Relaxed structures from a DFT study of an adlayer of (CH3)3CN on Si-terminated Mo5Si3(110)

They can include metastable forms and reference structures, such as a clean host or a free molecule. Learned potentials proposed many of the starting structures, and made any amorphous part.

A slab (C24H54Mo50N6Si40), relaxed in rev-vdW-DF2 with the first 35 atoms held:
174
Lattice="14.0363 0 0 -6.6495 11.9353 0 0 0 25" pbc="T T F"
Si 1.071 0.597 6
Si 3.213 1.79 6
Si 5.356 2.984 6
Si 7.498 4.177 6
Si 9.64 5.371 6
Si -2.254 6.564 6
Si -0.111 7.758 6
Si 2.031 8.951 6
Si 4.173 10.145 6
Si 6.316 11.339 6
Mo 5.286 0.589 7.01
Mo 10.893 0.604 7.01
Mo 1.141 2.991 7.01
Mo 9.571 2.977 7.01
Mo -0.181 5.364 7.01
Mo 5.425 5.378 7.01
Mo -4.326 7.765 7.01
Mo 4.104 7.751 7.01
Mo -5.648 10.138 7.01
Mo -0.042 10.152 7.01
Si 8.089 0.597 7.129
Si -1.662 2.984 7.129
Si 2.622 5.371 7.129
Si 6.907 7.758 7.129
Si -2.845 10.145 7.129
Mo 2.634 0.311 8.058
Mo -0.491 0.882 8.058
Mo 6.918 2.699 8.058
Mo 3.793 3.269 8.058
Mo -2.833 5.086 8.058
Mo 8.078 5.656 8.058
Mo 1.451 7.473 8.058
Mo -1.674 8.043 8.058
Mo 5.736 9.86 8.058
Mo 2.611 10.43 8.058
Si 4.824 1.395 9.381
Si 1.576 2.185 9.374
Mo 11.304 2.379 9.43
Mo -0.62 3.561 9.415
Si 9.133 3.775 9.373
Si 5.859 4.574 9.365
Mo 1.548 4.783 9.41
Mo 3.659 5.958 9.412
Si -0.634 6.174 9.375
Si -3.867 6.966 9.38
Mo 5.823 7.173 9.398
Si 3.635 8.56 9.388
Si 0.412 9.335 9.407
Mo -3.926 9.551 9.432
Si 7.919 10.94 9.403
Si 4.694 11.724 9.404
Mo 0.365 11.929 9.427
Mo 9.12 1.164 9.503
Mo 7.934 8.336 9.478
Mo -1.817 10.72 9.499
Mo 2.614 0.279 10.731
Mo 6.898 2.671 10.716
Mo 3.771 3.315 10.732
Mo 11.207 5.057 10.727
Mo 8.065 5.663 10.683
Mo 13.509 0.888 10.769
Mo 1.456 7.419 10.787
Mo -1.693 8.058 10.76
Mo 5.746 9.842 10.781
Mo 2.575 10.428 10.79
Mo 1.077 3.06 11.716
Mo -0.165 5.26 11.707
Mo 5.401 5.421 11.708
Mo 4.141 7.681 11.722
Mo 5.31 0.612 11.776
Mo 10.864 0.604 11.82
Mo 9.533 2.99 11.786
Si 12.337 2.966 11.782
Si 2.615 5.369 11.8
Mo 9.667 7.757 11.789
Mo 8.387 10.091 11.83
Mo -0.07 10.207 11.817
Si 8.058 0.593 11.95
Si 6.858 7.741 11.907
Si -2.894 10.127 11.924
Si 1.077 0.507 12.716
Si 3.263 1.77 12.652
Si 7.457 4.219 12.66
Si 9.615 5.352 12.706
Si -2.348 6.609 12.677
Si -0.14 7.795 12.746
Si 1.941 8.958 12.733
Si 4.17 10.157 12.749
Si 5.33 3.036 12.757
Si 6.295 11.347 12.796
N 9.313 1.353 13.112
N 8.119 8.356 13.124
N -1.649 10.898 13.087
N 1.91 1.651 13.822
N 3.364 8.921 13.827
N -1.047 6.701 13.89
H -1.868 4.295 14.433
H -0.167 3.1 14.478
H 5.984 7.564 14.48
C 9.359 1.398 14.618
H 11.152 2.618 14.613
H 7.116 6.212 14.558
C 8.044 8.174 14.629
H -3.343 9.586 14.63
C -1.711 10.961 14.589
H -3.838 11.285 14.609
H 6.228 0.775 14.676
H 2.496 4.07 14.659
H 0.699 4.954 14.725
H 2.775 6.434 14.669
H 4.516 6.577 14.705
H -3.816 7.875 14.731
H 11.465 0.878 14.803
H 7.414 2.409 14.808
H 0.275 10.177 14.825
H 2.986 11.204 14.789
H 1.289 11.718 14.848
H 4.525 1.147 14.937
H -1.001 8.955 14.878
H 6.931 10.04 14.907
H 8.821 3.477 15.024
C 6.905 7.218 14.951
C -3.108 10.579 15.02
C 5.304 0.405 15.136
H -0.403 1.47 15.137
C 10.784 1.697 15.079
H -5.375 10.193 15.125
C 8.953 0.04 15.163
C 1.642 2.129 15.21
C 8.434 2.467 15.215
H 10.97 5.334 15.24
H 9.27 6.452 15.156
C 3.606 6.893 15.22
C 9.306 7.548 15.238
C -0.735 9.97 15.183
C 0.145 2.417 15.279
C -2.034 4.962 15.29
C -1.028 6.11 15.272
C 3.417 8.416 15.251
C 7.815 9.528 15.306
H 1.243 8.322 15.384
H 3.608 2.989 15.517
C 2.562 3.328 15.467
H 5.456 9.137 15.514
C 0.366 5.592 15.552
H 1.07 6.418 15.654
H 6.751 7.14 16.04
C 2.093 8.696 15.967
C 4.505 9.145 16.037
H 1.336 0.167 16.14
H 1.945 9.765 16.145
H -3.202 10.561 16.118
H 5.459 0.344 16.226
H 10.805 1.822 16.175
H -1.933 4.378 16.216
H 3.616 6.484 16.244
H -2.325 7.644 16.187
H 4.224 10.193 16.213
H 8.993 0.04 16.265
C 1.919 1.083 16.303
H 8.373 2.321 16.306
H -0.143 2.83 16.255
H 9.372 7.811 16.306
H -0.749 10.026 16.283
H 2.98 0.829 16.384
H 2.323 3.815 16.422
C -1.41 7.082 16.404
H 7.692 9.396 16.394
H 0.384 5.019 16.49
H -0.605 7.788 16.634
H 2.09 8.185 16.942
H 4.648 8.661 17.015
H 1.604 1.513 17.267
H -1.591 6.483 17.311

A slab (C24H54Mo50N6Si40), relaxed in rev-vdW-DF2 with the first 35 atoms held:
174
Lattice="14.0363 0 0 -6.6495 11.9353 0 0 0 25" pbc="T T F"
Si 1.071 0.597 6
Si 3.213 1.79 6
Si 5.356 2.984 6
Si 7.498 4.177 6
Si 9.64 5.371 6
Si -2.254 6.564 6
Si -0.111 7.758 6
Si 2.031 8.951 6
Si 4.173 10.145 6
Si 6.316 11.339 6
Mo 5.286 0.589 7.01
Mo 10.893 0.604 7.01
Mo 1.141 2.991 7.01
Mo 9.571 2.977 7.01
Mo -0.181 5.364 7.01
Mo 5.425 5.378 7.01
Mo -4.326 7.765 7.01
Mo 4.104 7.751 7.01
Mo -5.648 10.138 7.01
Mo -0.042 10.152 7.01
Si 8.089 0.597 7.129
Si -1.662 2.984 7.129
Si 2.622 5.371 7.129
Si 6.907 7.758 7.129
Si -2.845 10.145 7.129
Mo 2.634 0.311 8.058
Mo -0.491 0.882 8.058
Mo 6.918 2.699 8.058
Mo 3.793 3.269 8.058
Mo -2.833 5.086 8.058
Mo 8.078 5.656 8.058
Mo 1.451 7.473 8.058
Mo -1.674 8.043 8.058
Mo 5.736 9.86 8.058
Mo 2.611 10.43 8.058
Si 4.837 1.392 9.387
Si 1.58 2.189 9.366
Mo 11.302 2.398 9.432
Mo -0.627 3.576 9.425
Si 9.131 3.791 9.381
Si 5.861 4.564 9.367
Mo 1.544 4.79 9.41
Mo 3.665 5.95 9.4
Si -0.655 6.182 9.4
Si -3.856 6.952 9.397
Mo 5.838 7.168 9.389
Mo 7.96 8.332 9.392
Si 3.644 8.553 9.376
Si 0.401 9.319 9.417
Mo -3.911 9.546 9.41
Si 7.93 10.949 9.378
Si 4.693 11.731 9.392
Mo 0.376 11.923 9.426
Mo 9.122 1.167 9.499
Mo -1.802 10.71 9.505
Mo 2.646 0.278 10.719
Mo 6.889 2.662 10.739
Mo 3.765 3.302 10.739
Mo 8.046 5.673 10.716
Mo 5.787 9.85 10.75
Mo 13.506 0.911 10.769
Mo 1.469 7.429 10.786
Mo -1.704 8.042 10.837
Mo 2.591 10.416 10.792
Mo 11.197 5.091 10.856
Mo 1.063 3.068 11.694
Mo -0.165 5.283 11.74
Mo 5.388 5.397 11.701
Mo 4.161 7.678 11.697
Si 6.878 7.739 11.749
Mo 9.618 7.842 11.733
Mo 8.426 10.052 11.712
Mo 5.329 0.602 11.792
Mo 10.896 0.617 11.798
Mo 9.536 2.944 11.774
Si 12.34 2.985 11.796
Si 2.616 5.368 11.783
Mo -0.015 10.196 11.825
Si -2.848 10.139 11.936
Si 8.076 0.577 11.952
Si 1.1 0.453 12.667
Si 3.244 1.747 12.681
Si 7.443 4.185 12.675
Si 9.549 5.289 12.708
Si -0.084 7.809 12.73
Si 4.225 10.173 12.679
Si 5.301 3.019 12.796
Si 2.035 8.915 12.77
Si 6.346 11.319 12.807
Si -2.388 6.621 12.915
N 9.35 1.309 13.108
N -1.589 10.873 13.106
N 3.592 8.858 13.745
N 1.907 1.488 13.862
N 10.078 6.482 13.93
N -0.874 6.66 13.868
H 7.539 7.548 14.277
H 1.015 4.754 14.401
H 5.277 6.734 14.481
C 9.422 1.405 14.605
H 11.501 2.016 14.596
H -0.026 2.996 14.634
H 10.356 3.369 14.587
H -1.455 4.221 14.616
C -1.6 10.846 14.609
H 3.579 6.283 14.677
H 8.76 8.778 14.655
H -2.535 8.902 14.661
H -3.688 10.255 14.694
H 5.536 1.022 14.848
H 7.791 2.851 14.784
H 1.579 6.383 14.784
H 6.03 9.153 14.823
H 0.553 10.974 14.77
H 2.449 11.2 14.792
H 3.816 0.653 14.866
H -0.07 9.327 14.936
H 7.31 1.151 14.96
H -0.551 1.34 14.984
C 10.54 2.366 14.997
H 7.758 5.207 14.952
C 8.288 7.854 15.021
H 4.144 11.72 14.957
C 0.917 5.575 15.126
C 4.381 6.902 15.098
C 4.01 8.391 15.121
C -2.709 9.912 15.059
C 9.756 0.043 15.199
C 4.793 0.295 15.187
C 8.095 1.876 15.191
C -0.515 6.078 15.196
C 9.306 6.744 15.247
C -0.267 10.374 15.182
C 1.554 1.685 15.301
C 0.108 2.158 15.322
H 2.631 3.581 15.277
C -1.483 4.928 15.454
H -2.51 5.287 15.533
C 5.238 9.179 15.583
H -5.663 11.526 15.566
C 8.541 5.482 15.675
H 1.952 8.128 15.727
H 9.211 4.625 15.815
H 4.997 10.226 15.803
C 2.506 2.709 15.931
H 7.769 8.069 15.966
C 1.566 0.363 16.098
H 3.5 2.283 16.112
H 10.616 2.433 16.095
H 1.261 5.241 16.116
H 4.591 6.554 16.123
C 2.858 8.616 16.101
H 2.642 9.681 16.239
H -2.741 9.87 16.16
H 9.643 0.063 16.296
H 4.813 0.255 16.288
H 8.172 1.967 16.286
H -0.202 2.449 16.337
C -0.589 7.109 16.333
H -1.491 7.717 16.284
H 0.271 7.785 16.32
H -3.296 8.028 16.296
H -0.268 10.485 16.279
H -4.08 11.914 16.296
H -1.224 4.397 16.38
C -3.894 7.138 16.47
H 5.634 8.725 16.505
H 8.04 5.682 16.635
H -3.253 6.332 16.84
H 2.105 3.052 16.898
H 1.077 0.538 17.069
H 3.1 8.178 17.082
H -0.578 6.581 17.3
H 9.436 7.379 17.279

A slab (C24H54Mo50N6Si40), relaxed in rev-vdW-DF2 with the first 35 atoms held:
174
Lattice="14.0363 0 0 -6.6495 11.9353 0 0 0 25" pbc="T T F"
Si 1.071 0.597 6
Si 3.213 1.79 6
Si 5.356 2.984 6
Si 7.498 4.177 6
Si 9.64 5.371 6
Si -2.254 6.564 6
Si -0.111 7.758 6
Si 2.031 8.951 6
Si 4.173 10.145 6
Si 6.316 11.339 6
Mo 5.286 0.589 7.01
Mo 10.893 0.604 7.01
Mo 1.141 2.991 7.01
Mo 9.571 2.977 7.01
Mo -0.181 5.364 7.01
Mo 5.425 5.378 7.01
Mo -4.326 7.765 7.01
Mo 4.104 7.751 7.01
Mo -5.648 10.138 7.01
Mo -0.042 10.152 7.01
Si 8.089 0.597 7.129
Si -1.662 2.984 7.129
Si 2.622 5.371 7.129
Si 6.907 7.758 7.129
Si -2.845 10.145 7.129
Mo 2.634 0.311 8.058
Mo -0.491 0.882 8.058
Mo 6.918 2.699 8.058
Mo 3.793 3.269 8.058
Mo -2.833 5.086 8.058
Mo 8.078 5.656 8.058
Mo 1.451 7.473 8.058
Mo -1.674 8.043 8.058
Mo 5.736 9.86 8.058
Mo 2.611 10.43 8.058
Si 4.825 1.398 9.382
Si 1.574 2.187 9.373
Mo 11.303 2.38 9.428
Mo -0.621 3.563 9.413
Si 9.132 3.777 9.373
Si 5.86 4.572 9.367
Mo 1.547 4.785 9.408
Mo 3.659 5.956 9.412
Si -0.635 6.177 9.376
Si -3.866 6.965 9.383
Mo 5.823 7.171 9.397
Si 3.634 8.559 9.386
Si 0.411 9.335 9.407
Mo -3.925 9.551 9.436
Si 7.922 10.938 9.402
Si 4.69 11.721 9.402
Mo 0.362 11.931 9.425
Mo 9.117 1.168 9.501
Mo 7.935 8.332 9.479
Mo -1.816 10.72 9.502
Mo 2.617 0.28 10.729
Mo 6.891 2.672 10.728
Mo 3.767 3.314 10.732
Mo 11.209 5.06 10.727
Mo 8.062 5.658 10.688
Mo 13.506 0.885 10.763
Mo 1.455 7.42 10.788
Mo -1.694 8.061 10.765
Mo 5.753 9.84 10.781
Mo 2.577 10.425 10.789
Mo 1.063 3.061 11.717
Mo -0.164 5.266 11.706
Mo 5.403 5.413 11.71
Mo 4.146 7.677 11.714
Mo 5.304 0.618 11.782
Mo 10.871 0.612 11.812
Mo 9.523 2.989 11.781
Si 12.334 2.966 11.779
Si 2.614 5.368 11.8
Mo 9.674 7.753 11.792
Mo 8.387 10.077 11.835
Mo -0.069 10.209 11.815
Si 8.058 0.586 11.938
Si 6.862 7.734 11.906
Si -2.891 10.141 11.934
Si 1.069 0.484 12.693
Si 3.231 1.785 12.656
Si 7.459 4.217 12.683
Si 9.617 5.355 12.697
Si -2.335 6.603 12.691
Si 1.954 8.951 12.731
Si 4.174 10.155 12.737
Si 5.313 3.034 12.771
Si -0.138 7.818 12.751
Si 6.285 11.355 12.806
N 9.314 1.338 13.096
N 8.121 8.343 13.129
N -1.63 10.912 13.097
N 1.825 1.671 13.787
N 3.378 8.929 13.827
N -1.018 6.723 13.896
H -0.097 3.33 14.432
H 7.026 6.224 14.521
H 5.95 7.624 14.476
C 9.32 1.424 14.599
H -1.864 4.338 14.592
H 2.776 6.444 14.634
C 8.032 8.142 14.633
H -3.64 10.157 14.624
C -1.644 10.929 14.602
H 7.152 1.319 14.652
H 11.363 2.15 14.663
H 10.124 3.431 14.72
H 0.823 5.091 14.699
H 4.52 6.554 14.651
H -2.367 8.923 14.659
H 0.495 11.208 14.74
H 2.434 11.202 14.739
H 3.645 0.65 14.827
H -0.621 1.688 14.845
H -3.848 7.806 14.791
H 5.343 1.135 14.901
H 7.792 2.95 14.919
C 6.856 7.229 14.935
H -0.042 9.533 14.895
H 7.036 10.073 14.901
H 2.559 3.913 14.972
C -2.661 9.904 15.048
H 4.092 11.785 15.01
C 7.961 1.883 15.127
C 10.376 2.419 15.062
H 9.203 6.369 15.106
C 9.679 0.067 15.191
C 4.632 0.351 15.179
C 1.471 2.032 15.195
C 0.029 2.521 15.161
C 3.622 6.878 15.182
C 9.258 7.458 15.246
C 3.464 8.406 15.242
H -5.276 10.101 15.214
C -0.284 10.563 15.16
H -3.006 5.488 15.322
C -0.954 6.184 15.294
C 7.861 9.491 15.331
C -1.992 5.073 15.395
H 1.304 8.297 15.442
H 5.439 9.323 15.393
C 0.444 5.649 15.565
C 2.475 3.08 15.685
H 0.698 0.093 15.801
H 3.474 2.636 15.799
H 1.135 6.464 15.777
H 6.702 7.133 16.022
C 2.163 8.697 15.99
C 4.577 9.109 16.022
C 1.447 0.819 16.144
H -2.74 9.846 16.145
H 2.011 9.77 16.137
H 7.902 1.736 16.217
H 10.427 2.42 16.163
H -0.304 2.854 16.154
H 3.638 6.452 16.2
H 9.503 0.069 16.278
H 2.407 0.31 16.258
H 4.605 0.282 16.28
H -2.327 7.533 16.348
H 9.287 7.662 16.329
H -0.642 8.112 16.314
H -0.278 10.667 16.257
H -1.913 4.555 16.362
H 0.435 4.992 16.445
C -1.278 7.223 16.38
H 7.679 9.347 16.408
H 4.222 10.062 16.434
H 2.171 3.483 16.662
H 4.912 8.482 16.861
H 2.191 8.216 16.98
H 1.133 1.17 17.14
H -1.098 6.754 17.361

A slab (C24H54Mo50N6Si40), relaxed in rev-vdW-DF2 with the first 35 atoms held:
174
Lattice="14.0363 0 0 -6.6495 11.9353 0 0 0 25" pbc="T T F"
Si 1.071 0.597 6
Si 3.213 1.79 6
Si 5.356 2.984 6
Si 7.498 4.177 6
Si 9.64 5.371 6
Si -2.254 6.564 6
Si -0.111 7.758 6
Si 2.031 8.951 6
Si 4.173 10.145 6
Si 6.316 11.339 6
Mo 5.286 0.589 7.01
Mo 10.893 0.604 7.01
Mo 1.141 2.991 7.01
Mo 9.571 2.977 7.01
Mo -0.181 5.364 7.01
Mo 5.425 5.378 7.01
Mo -4.326 7.765 7.01
Mo 4.104 7.751 7.01
Mo -5.648 10.138 7.01
Mo -0.042 10.152 7.01
Si 8.089 0.597 7.129
Si -1.662 2.984 7.129
Si 2.622 5.371 7.129
Si 6.907 7.758 7.129
Si -2.845 10.145 7.129
Mo 2.634 0.311 8.058
Mo -0.491 0.882 8.058
Mo 6.918 2.699 8.058
Mo 3.793 3.269 8.058
Mo -2.833 5.086 8.058
Mo 8.078 5.656 8.058
Mo 1.451 7.473 8.058
Mo -1.674 8.043 8.058
Mo 5.736 9.86 8.058
Mo 2.611 10.43 8.058
Si 4.833 1.389 9.38
Si 1.582 2.188 9.37
Mo 11.305 2.397 9.432
Mo -0.625 3.576 9.426
Si 9.135 3.791 9.38
Si 5.862 4.563 9.361
Mo 1.544 4.79 9.411
Mo 3.664 5.949 9.399
Si -0.658 6.183 9.401
Si -3.862 6.955 9.406
Mo 5.837 7.17 9.389
Mo 7.958 8.334 9.398
Si 3.642 8.554 9.376
Si 0.401 9.317 9.412
Mo -3.913 9.548 9.42
Si 7.928 10.948 9.383
Si 4.697 11.73 9.393
Mo 0.378 11.921 9.419
Mo 9.126 1.164 9.497
Mo -1.803 10.709 9.507
Mo 2.65 0.271 10.724
Mo 6.893 2.648 10.723
Mo 3.768 3.301 10.736
Mo 8.042 5.67 10.715
Mo 13.512 0.91 10.775
Mo 1.462 7.426 10.784
Mo -1.715 8.05 10.832
Mo 5.787 9.854 10.754
Mo 2.591 10.417 10.796
Mo 11.195 5.092 10.863
Mo 1.067 3.072 11.701
Mo -0.169 5.286 11.742
Mo 5.383 5.396 11.687
Mo 4.159 7.677 11.693
Mo 8.426 10.052 11.73
Mo 5.347 0.606 11.777
Mo 10.905 0.611 11.802
Mo 9.547 2.933 11.772
Si 12.347 2.985 11.794
Si 2.61 5.366 11.785
Si 6.877 7.744 11.757
Mo 9.594 7.84 11.767
Mo -0.008 10.196 11.81
Si 8.094 0.58 11.958
Si -2.832 10.152 11.967
Si 7.442 4.153 12.644
Si 1.108 0.459 12.676
Si 3.259 1.745 12.673
Si 9.537 5.272 12.707
Si -0.103 7.817 12.728
Si 4.222 10.165 12.686
Si 5.31 3.023 12.788
Si 2.031 8.902 12.761
Si 6.349 11.318 12.818
Si -2.428 6.644 12.908
N 9.373 1.311 13.123
N -1.533 10.905 13.111
N 3.576 8.846 13.747
N 1.931 1.501 13.858
N 9.98 6.523 13.9
N -0.925 6.696 13.868
H 7.26 6.796 14.108
H 5.041 6.56 14.405
H 11.534 2.105 14.545
H 1.085 5.001 14.475
C 9.471 1.429 14.619
H 10.34 3.418 14.611
H -1.327 4.214 14.556
C -1.454 10.913 14.612
H 0.697 11.135 14.613
H 0.067 3.066 14.651
H 3.325 6.296 14.697
H 6.102 8.804 14.698
H -2.31 8.936 14.697
H 8.907 8.872 14.695
H 5.559 1.122 14.832
H -3.483 10.264 14.825
H 2.568 11.21 14.829
H 3.865 0.643 14.866
H 7.899 2.922 14.85
H 7.625 5.234 14.896
H 0.16 9.483 14.937
H 7.339 1.242 14.969
H -0.513 1.422 14.985
C 10.576 2.413 14.987
C 7.714 6.325 14.991
H 1.461 6.65 15.002
H 4.241 11.782 15.022
C 4.208 6.824 15.072
C 4.007 8.344 15.105
C -2.481 9.934 15.123
C -0.067 10.537 15.123
C 9.838 0.08 15.235
C 4.867 0.351 15.181
C 8.158 1.92 15.223
H 2.602 3.652 15.249
C 0.86 5.763 15.237
C -0.61 6.135 15.211
C 9.16 6.771 15.196
C 1.603 1.72 15.298
C 0.168 2.216 15.332
H -2.543 5.205 15.34
C -1.496 4.914 15.381
C 5.344 8.996 15.472
C 9.115 8.245 15.577
H 5.245 10.082 15.602
H -5.622 11.569 15.59
C 2.557 2.762 15.892
H 7.127 6.617 15.873
H 1.958 8.351 15.868
H 3.578 2.374 15.999
H -3.989 8.56 16.047
C 1.622 0.405 16.107
H 10.688 2.456 16.083
H 4.435 6.452 16.085
H 9.669 4.89 16.22
H 1.161 5.394 16.229
C 2.955 8.702 16.163
H -2.438 9.863 16.222
H 0 10.731 16.206
H 2.625 0.013 16.288
H 9.701 0.112 16.328
H 4.897 0.318 16.283
H 8.24 1.97 16.32
H -0.131 2.51 16.349
H -1.312 4.407 16.338
C -0.88 7.147 16.332
H -1.909 7.52 16.301
H -0.204 8.009 16.269
H 8.311 8.404 16.31
H 2.899 9.783 16.328
C 9.653 5.972 16.415
H 5.709 8.575 16.422
H -3.402 6.29 16.779
H 2.205 3.07 16.889
H 1.152 0.59 17.086
H 3.212 8.221 17.119
H 8.933 6.146 17.23
H -0.717 6.66 17.306

A slab (C28H63Mo50N7Si40), relaxed in rev-vdW-DF2 with the first 35 atoms held:
188
Lattice="14.0363 0 0 -6.6495 11.9353 0 0 0 25" pbc="T T F"
Si 1.071 0.597 6
Si 3.213 1.79 6
Si 5.356 2.984 6
Si 7.498 4.177 6
Si 9.64 5.371 6
Si -2.254 6.564 6
Si -0.111 7.758 6
Si 2.031 8.951 6
Si 4.173 10.145 6
Si 6.316 11.339 6
Mo 5.286 0.589 7.01
Mo 10.893 0.604 7.01
Mo 1.141 2.991 7.01
Mo 9.571 2.977 7.01
Mo -0.181 5.364 7.01
Mo 5.425 5.378 7.01
Mo -4.326 7.765 7.01
Mo 4.104 7.751 7.01
Mo -5.648 10.138 7.01
Mo -0.042 10.152 7.01
Si 8.089 0.597 7.129
Si -1.662 2.984 7.129
Si 2.622 5.371 7.129
Si 6.907 7.758 7.129
Si -2.845 10.145 7.129
Mo 2.634 0.311 8.058
Mo -0.491 0.882 8.058
Mo 6.918 2.699 8.058
Mo 3.793 3.269 8.058
Mo -2.833 5.086 8.058
Mo 8.078 5.656 8.058
Mo 1.451 7.473 8.058
Mo -1.674 8.043 8.058
Mo 5.736 9.86 8.058
Mo 2.611 10.43 8.058
Mo 9.164 1.201 9.428
Si 4.838 1.404 9.383
Si 1.604 2.179 9.357
Mo -0.596 3.594 9.414
Si 9.136 3.806 9.412
Si 5.868 4.56 9.377
Mo 1.566 4.794 9.406
Mo 3.685 5.949 9.406
Si -0.643 6.191 9.401
Si -3.857 6.94 9.39
Mo 5.851 7.165 9.399
Mo 7.972 8.336 9.384
Si 3.648 8.55 9.376
Si 0.417 9.323 9.389
Mo -3.881 9.549 9.411
Mo -1.769 10.725 9.416
Si -6.091 10.95 9.367
Si 4.703 11.738 9.378
Mo 7.065 0.022 9.475
Mo 11.344 2.424 9.494
Mo 5.765 9.835 10.732
Mo 2.65 0.3 10.767
Mo -0.498 0.925 10.751
Mo 6.943 2.708 10.769
Mo 3.752 3.275 10.784
Mo 8.055 5.68 10.78
Mo 1.497 7.436 10.794
Mo 2.628 10.451 10.765
Mo -2.812 5.1 10.88
Mo -1.65 8.05 10.854
Mo 5.275 0.553 11.737
Mo 1.094 3.025 11.66
Mo -0.125 5.273 11.724
Mo 5.368 5.446 11.709
Mo 4.187 7.669 11.707
Mo -4.35 7.833 11.697
Si 6.916 7.754 11.748
Mo 8.414 10.072 11.672
Mo 10.88 0.648 11.771
Mo 9.574 2.963 11.822
Si 2.619 5.345 11.785
Si -2.841 10.141 11.778
Mo -0.008 10.176 11.754
Si 8.123 0.63 11.92
Si -1.625 2.999 11.956
Si 5.306 2.876 12.694
Si 4.206 10.265 12.685
Si 6.364 11.314 12.689
Si 1.098 0.462 12.767
Si 7.528 4.148 12.757
Si 9.573 5.379 12.761
Si -0.039 7.851 12.754
Si 2.058 8.987 12.754
Si 3.256 1.651 12.864
Si -2.215 6.615 12.923
N 0.17 11.846 13.036
N 11.139 2.27 13.109
N 6.095 3.996 13.837
N 10.231 6.746 13.778
N 3.493 9.179 13.894
N -0.78 6.825 14.021
N 2.075 1.102 14.122
H 8.656 9.073 14.336
H 1.711 5.986 14.371
H 5.903 6.531 14.362
H 7.763 7.563 14.379
H 6.001 8.649 14.371
H -0.957 9.834 14.405
H 3.705 4.937 14.491
H -2.054 11.223 14.462
C 0.05 11.748 14.512
H 9.073 1.602 14.586
C 11.11 2.302 14.602
H -1.189 3.599 14.747
H 11.283 4.446 14.727
H 0.609 4.656 14.724
H -3.183 9.243 14.661
H 2.213 11.703 14.718
H 12.823 0.992 14.794
H 7.179 1.9 14.847
H 3.992 6.815 14.775
H 5.443 1.525 14.883
C 8.509 8.149 14.916
H 1.425 10.138 14.867
C -1.108 10.823 14.858
H 11.262 0.17 14.956
H 9.227 3.319 14.986
H 7.384 5.809 14.997
C 9.68 2.329 15.13
C 11.806 3.55 15.09
C 1.01 5.597 15.122
C 9.826 7.401 15.072
C 1.324 11.195 15.108
C 11.81 1.088 15.202
C 6.439 1.156 15.152
C 5.734 4.53 15.182
C 6.311 5.927 15.183
H 1.107 8.383 15.187
C 5.537 9.136 15.238
H 5.762 10.211 15.186
H 3.929 3.367 15.258
C 4.22 4.424 15.313
C 4.03 8.895 15.276
C -0.121 6.588 15.372
C -3.189 8.471 15.444
H 7.528 11.603 15.397
H 0.195 2.394 15.493
H -2.18 8.076 15.539
C 1.871 1.012 15.598
C 3.721 7.455 15.617
H -4.953 10.787 15.627
H 2.662 7.323 15.815
H 8.979 5.553 15.884
C 0.422 7.916 15.901
H 8.119 8.414 15.909
C -5.548 11.661 15.922
H 1.729 3.139 15.981
H -1.189 10.71 15.952
C 1.103 2.245 16.084
H 1.563 5.387 16.05
H 6.193 6.447 16.14
H -0.388 8.623 16.107
H 3.727 0.014 16.163
H 6.483 1.042 16.244
H 3.838 1.79 16.184
H 9.658 2.078 16.204
H 11.784 3.545 16.19
C 9.693 6.336 16.171
H 5.997 8.747 16.156
H 3.623 10.838 16.245
H 1.304 11.302 16.202
H 11.877 1.186 16.299
H 7.445 3.642 16.257
H 3.869 4.822 16.276
H -1.558 5.187 16.267
C 3.183 0.936 16.384
C 6.373 3.83 16.402
H 10.644 5.847 16.38
H -3.478 8.946 16.396
C 3.504 9.765 16.434
C -0.979 6.062 16.527
H 4.267 7.142 16.517
H 5.878 2.892 16.664
H 2.462 9.554 16.688
H 0.962 7.743 16.844
H -1.642 6.83 16.94
H -5.743 11.603 17.006
H 0.819 2.139 17.145
H 9.33 6.798 17.102
H 6.265 4.506 17.264
H -0.288 5.769 17.334
H 4.113 9.516 17.317
H 2.949 0.946 17.461
